Relaxed surfaces of SiMgBeO4 (Pnma)

Miller indices refer to the conventional cell with roughly a = 9.7 Å, b = 5.5 Å, c = 4.4 Å. A slab's termination, or an adsorbate's site, needn't be the most stable one. Unless it was free, the lattice is the bulk crystal's, which may come from another functional.

A (121) slab (20 Be, 20 Mg, 80 O and 20 Si atoms), relaxed in r2SCAN:
140
Lattice="10.4439 0 0 3.7698 10.0164 0 0 0 25.3041" pbc="T T F"
O 4.674 9.602 7.138
O 9.755 9.049 7.237
O 12.479 9.416 7.246
O 7.194 9.459 7.292
Mg 6.271 7.759 7.604
O 10.734 5.773 7.688
O 5.449 5.954 7.733
O 7.861 6.422 7.667
Be 2.155 0.174 7.772
Mg 4.743 3.068 7.785
O 6.567 3.644 7.778
Be 10.154 4.373 7.917
O 2.762 6.401 7.899
Be 11.144 9.311 7.985
Si 13.782 9.828 8.013
O 11.522 3.62 8.063
Si 6.889 5.227 8.131
Si 8.6 9.813 8.056
Si 12.186 5.17 8.242
O 4.583 1.353 8.481
Be 4.097 5.808 8.465
Mg 9.608 7.162 8.475
O 3.497 4.23 8.643
Mg 7.92 2.226 8.653
O 8.887 4.019 8.665
O 9.693 1.246 8.861
O 7.005 0.55 9.001
O 1.939 0.71 9.168
O 11.166 8.251 9.377
O 8.721 8.946 9.523
O 3.636 9.026 9.519
O 6.103 8.23 9.584
Mg 0.893 2.338 9.674
O 6.955 5.217 9.856
Mg 12.921 7.38 9.866
O 12.18 5.348 9.983
O 4.125 6.008 10.106
O 9.482 5.95 10.233
Be 9.625 0.343 10.345
Si 8.657 4.446 10.327
Si 10.523 9.546 10.316
Be 6.338 3.857 10.373
Si 3.34 4.494 10.39
Be 7.469 8.585 10.383
Si 5.267 9.575 10.358
O 7.601 3.024 10.529
Mg 4.085 1.55 10.616
O 2.513 2.994 10.672
O 4.914 3.562 10.801
Be 10.836 5.267 10.803
O 10.157 3.679 10.879
Mg 5.807 6.665 10.959
O 0.482 0.726 11.146
O 8.302 0.031 11.179
O 6.807 9.93 11.223
O 5.814 0.668 11.284
O 7.492 7.681 11.694
O 10.36 8.475 11.828
O 12.844 7.683 11.866
O 5.08 8.404 11.866
Mg 7.454 1.744 12.119
O 3.259 4.714 12.17
O 8.44 4.768 12.187
Mg 9.223 6.792 12.168
Be 2.479 3.143 12.265
O 10.85 5.436 12.381
O 5.753 5.335 12.459
Be 9.595 9.754 12.62
Si 4.789 3.915 12.652
Si 10.011 3.915 12.652
Be 3.754 8.093 12.685
Si 6.674 8.923 12.652
Si 11.896 8.923 12.652
O 3.825 2.495 12.845
O 9.173 2.395 12.923
Be 7.1 4.687 13.039
Mg 10.799 1.038 13.136
O 6.319 3.116 13.134
O 11.582 3.062 13.117
Mg 12.569 6.087 13.185
O 7.178 0.148 13.438
O 8.268 9.443 13.438
O 13.433 9.372 13.476
O 2.087 0.149 13.61
O 3.764 7.162 14.02
O 11.72 7.799 14.125
O 6.541 7.917 14.081
O 9.096 7.104 14.158
Mg 3.772 1.165 14.345
O 9.866 4.151 14.425
Be 9.187 2.563 14.501
O 4.664 4.269 14.503
O 7.066 4.837 14.632
Mg 5.494 6.281 14.689
O 1.978 4.806 14.775
Si 6.238 3.336 14.915
Be 3.241 3.973 14.931
Si 8.081 8.272 14.946
Be 5.88 9.261 14.921
Si 11.366 3.384 14.977
Be 10.397 7.487 14.959
Si 13.269 8.3 14.988
O 10.541 1.88 15.071
O 5.454 1.823 15.198
O 7.842 2.482 15.321
Mg 7.102 0.45 15.438
O 2.623 2.613 15.448
Mg 8.686 5.492 15.63
O 7.246 9.617 15.72
O 9.712 8.82 15.785
O 4.627 8.901 15.781
O 12.626 9.596 15.927
O 7.639 7.12 16.136
O 13.017 7.28 16.303
O 10.329 6.584 16.443
O 11.135 3.812 16.64
O 6.082 3.6 16.661
Mg 12.103 5.604 16.651
Mg 10.415 0.668 16.829
Be 5.481 2.022 16.839
O 4.995 6.477 16.823
Si 7.837 2.66 17.062
Si 2.69 2.603 17.173
O 8.5 4.21 17.241
Si 4.749 8.033 17.248
Si 10.011 8.018 17.291
Be 12.648 8.536 17.319
O 6.817 1.429 17.405
Be 9.869 3.457 17.387
O 3.012 4.187 17.526
Mg 4.835 4.762 17.519
Be 7.423 7.656 17.532
O 1.718 1.408 17.637
O 4.129 1.876 17.571
O 9.288 2.057 17.616
Mg 3.308 0.071 17.7
O 6.155 8.387 18.012
O 11.313 8.43 18.058
O 3.593 8.798 18.067
O 8.674 8.244 18.166

A (010) slab (8 Be, 8 Mg, 32 O and 8 Si atoms), relaxed in r2SCAN with the first 28 atoms held:
56
Lattice="4.4368 0 0 0 9.7393 0 0 0 24.0506" pbc="T T F"
O 3.382 1.389 9.914
O 3.274 6.259 9.914
Si 0 0 10.006
Si 2.218 4.87 10.006
O 1.163 3.48 10.099
O 1.055 8.35 10.099
O 0.966 0.647 11.383
Mg 2.286 2.209 11.383
Be 0.369 4.042 11.383
O 3.223 4.128 11.383
O 1.253 5.517 11.383
Mg 4.369 7.078 11.383
Be 1.849 8.912 11.383
O 3.432 8.997 11.383
O 1.163 3.48 12.668
O 1.055 8.35 12.668
Si 0 0 12.76
Si 2.218 4.87 12.76
O 3.382 1.389 12.852
O 3.274 6.259 12.852
O 1.005 0.742 14.137
Be 2.588 0.828 14.137
Mg 0.068 2.661 14.137
O 3.184 4.223 14.137
O 1.214 5.612 14.137
Be 4.067 5.697 14.137
Mg 2.151 7.531 14.137
O 3.471 9.092 14.137
O 1.19 3.72 6.897
O 1.029 8.59 6.897
O 3.553 1.238 7.203
O 3.102 6.108 7.203
Si 2.094 4.854 7.456
Si 0.124 9.724 7.456
Mg 0.167 2.734 8.382
Mg 2.052 7.603 8.382
Be 2.667 0.853 8.568
Be 3.988 5.722 8.568
O 1.081 0.783 8.665
O 3.154 4.188 8.656
O 1.137 5.653 8.665
O 3.501 9.058 8.656
O 3.423 1.403 15.427
O 3.232 6.272 15.427
Si 0.04 0.044 15.62
Si 2.179 4.913 15.62
O 1.074 3.512 15.661
O 1.144 8.381 15.661
Mg 2.261 2.307 16.629
Be 0.171 4.363 16.609
Mg 4.394 7.177 16.629
Be 2.047 9.232 16.609
O 1.144 0.726 16.805
O 3.158 4.071 16.816
O 1.075 5.596 16.805
O 3.497 8.94 16.816

A (111) slab (16 Be, 16 Mg, 64 O and 16 Si atoms), relaxed in r2SCAN with the first 40 atoms held:
112
Lattice="7.0724 0 0 2.7835 10.334 0 0 0 26.8901" pbc="T T F"
O 6.606 1.15 11.102
O 5.73 4.141 11.145
O 3.374 9.319 11.115
Be 2.696 1.165 11.601
O 4.194 1.632 11.965
Be 3.624 6.14 12.143
O 8.153 9.662 12.084
O 2.126 6.732 12.154
O 3.07 4.52 12.298
Si 0 0 12.409
Si 1.392 5.167 12.409
O 6.786 5.814 12.52
O 1.703 0.672 12.734
O 7.73 3.602 12.664
Be 6.232 4.194 12.675
O 5.662 8.702 12.853
Be 7.16 9.169 13.218
O 6.482 1.015 13.703
O 4.126 6.193 13.673
O 3.25 9.184 13.716
Mg 4.651 1.81 13.912
O 5.239 3.863 13.866
Si 3.536 4.589 14.037
Mg 5.958 6.942 14.011
Si 4.928 9.756 14.037
Mg 1.115 2.237 14.063
O 1.834 5.316 14.209
Mg 2.421 7.368 14.163
O 2.946 2.986 14.402
O 7.662 8.163 14.372
O 6.606 10.329 14.359
Be 6.985 0.01 14.857
O 1.41 0.476 15.222
O 5.37 8.507 15.341
Be 7.913 4.984 15.399
O 6.415 5.577 15.41
O 7.359 3.365 15.554
Si 5.681 4.012 15.665
Si 7.072 9.179 15.665
O 4.003 4.659 15.776
O 2.603 8.527 7.1
O 6.371 1.178 7.184
O 4.986 3.565 7.177
Mg 3.204 4.191 7.495
O 3.652 6.25 7.451
Mg 4.423 9.148 7.602
Mg 8.036 9.68 7.645
O 2.132 2.251 7.727
Mg 6.568 4.592 7.692
Si 2.055 7.063 7.7
O 8.471 5.339 7.782
O 7.519 7.658 7.785
O 6.102 10.298 7.825
Si 0.591 1.727 7.983
Be 5.404 2.365 8.007
O 6.918 2.92 8.789
O 1.092 0.399 8.874
Be 6.463 7.354 8.891
O 4.919 7.898 8.949
Si 2.891 1.079 9.021
O 5.839 5.717 9.063
Si 4.159 6.332 9.132
O 4.481 1.799 9.314
O 3.39 4.765 9.445
Be 1.912 5.365 9.419
O 2.476 6.985 9.381
O 8.456 9.854 9.605
Be 2.854 10.282 10.004
O 2.209 2.133 10.369
O 6.899 7.36 10.46
O 6.067 10.331 10.459
O 8.005 5.022 10.605
Mg 7.452 2.985 10.717
Si 4.922 0.562 10.773
Mg 3.902 3.376 10.765
Si 6.295 5.765 10.797
Mg 8.708 8.099 10.801
Mg 5.211 8.52 10.915
O 4.618 6.468 10.97
O 4.972 2.447 15.923
Be 3.471 3.041 15.899
O 8.801 9.811 16.004
O 2.94 7.496 16.087
Be 4.395 7.982 16.504
O 8.411 5.031 16.917
O 7.478 8.02 16.875
O 6.553 10.221 16.986
O 2.46 2.686 17.051
Mg 1.909 0.614 17.166
Si 9.153 8.454 17.215
Si 7.823 3.452 17.309
Mg 5.447 1.06 17.372
Mg 6.766 6.233 17.367
O 6.135 4.179 17.506
Mg 3.12 5.783 17.489
O 3.908 9.134 17.613
O 7.27 1.797 17.69
O 4.902 6.956 17.805
Be 7.046 9.267 18.224
O 2.121 7.235 18.426
Be 5.023 3.68 18.479
O 8.604 9.526 18.547
O 4.59 2.23 18.723
Si 2.983 2.794 18.731
O 3.664 4.347 18.773
Si 4.666 8.254 18.904
O 1.232 3.507 18.983
Be 0.879 1.985 19.09
O 2.255 1.379 19.264
O 6.134 8.712 19.269
Be 2.263 8.356 19.471
O 3.631 8.336 20.113

A (011) slab (12 Be, 12 Mg, 48 O and 12 Si atoms), relaxed in r2SCAN with the first 34 atoms held:
84
Lattice="7.0724 0 0 0 9.7393 0 0 0 24.6015" pbc="T T F"
O 6.482 1.389 10.531
Mg 4.651 2.209 10.462
Mg 1.115 2.661 10.462
O 2.946 3.48 10.531
O 6.415 6.259 10.615
O 2.878 8.35 10.615
Be 0.84 5.697 10.803
Be 4.377 8.912 10.803
O 4.003 5.517 11.267
O 0.466 9.092 11.267
Si 2.144 0 11.379
Si 5.681 4.87 11.379
O 3.823 0.647 11.491
O 0.286 4.223 11.491
Be 6.985 0.828 11.955
Be 3.448 4.042 11.955
O 1.41 1.389 12.143
O 4.947 3.48 12.143
O 1.343 6.259 12.227
O 4.879 8.35 12.227
Mg 3.174 7.078 12.296
Mg 6.71 7.531 12.296
O 6.123 5.612 13.025
O 2.586 8.997 13.025
Si 4.289 0 13.107
Si 0.753 4.87 13.107
O 5.991 0.742 13.188
O 2.455 4.128 13.188
Mg 1.868 2.209 13.917
Mg 5.404 2.661 13.917
O 3.699 1.389 13.986
O 0.163 3.48 13.986
O 3.631 6.259 14.07
O 0.095 8.35 14.07
O 2.037 6.135 7.097
O 5.573 8.474 7.097
Be 3.421 5.632 7.461
Be 6.957 8.977 7.461
O 6.794 5.455 7.879
O 3.258 9.154 7.879
O 6.593 0.635 8.072
O 3.057 4.235 8.072
Si 1.336 4.959 8.097
Si 4.872 9.65 8.097
Be 2.826 0.692 8.625
Be 6.363 4.177 8.625
O 4.207 1.377 8.655
O 0.67 3.493 8.655
O 4.118 6.267 8.711
O 0.582 8.342 8.711
Mg 5.968 7.022 8.755
Mg 2.431 7.587 8.755
Si 0.02 0.031 9.636
Si 3.557 4.838 9.636
O 1.855 5.667 9.621
O 5.391 8.942 9.621
O 1.71 0.749 9.718
O 5.246 4.121 9.718
Be 5.129 5.69 14.262
Be 1.593 8.919 14.262
O 1.207 5.548 14.756
O 4.743 9.061 14.756
O 1.026 0.686 14.861
O 4.562 4.184 14.861
Si 2.877 4.885 14.885
Si 6.413 9.724 14.885
Be 4.152 0.792 15.433
Be 0.615 4.077 15.433
O 5.662 1.387 15.605
O 2.125 3.483 15.605
Mg 0.331 7.179 15.702
Mg 3.867 7.43 15.702
O 5.624 6.249 15.784
O 2.088 8.36 15.784
Si 1.464 0.195 16.459
Si 5 4.675 16.459
O 3.404 5.525 16.459
O 6.94 9.084 16.459
O 3.1 0.736 16.577
O 6.636 4.133 16.577
Mg 6.272 2.299 17.213
Mg 2.735 2.57 17.213
O 0.982 1.44 17.496
O 4.518 3.43 17.496
